Relaxed crystal structures

AlSbO4 (Cmmm), relaxed in r2SCAN:
{"group": "Cmmm", "cell": {"a": 6.452, "b": 6.287, "c": 3.016}, "sites": [["Al", "2a", 0, 0, 0], ["Sb", "2c", 0.5, 0, 0.5], ["O", "4g", 0.2984, 0, 0], ["O", "4j", 0, 0.1895, 0.5]]}

AlAsO4 (I41md), relaxed in r2SCAN:
{"group": "I4_1md", "cell": {"a": 6.166, "c": 5.659}, "sites": [["Al", "4a", 0, 0, 0], ["As", "4a", 0, 0, 0.4805], ["O", "8b", 0, 0.1906, 0.7352], ["O", "8b", 0, 0.1954, 0.2514]]}
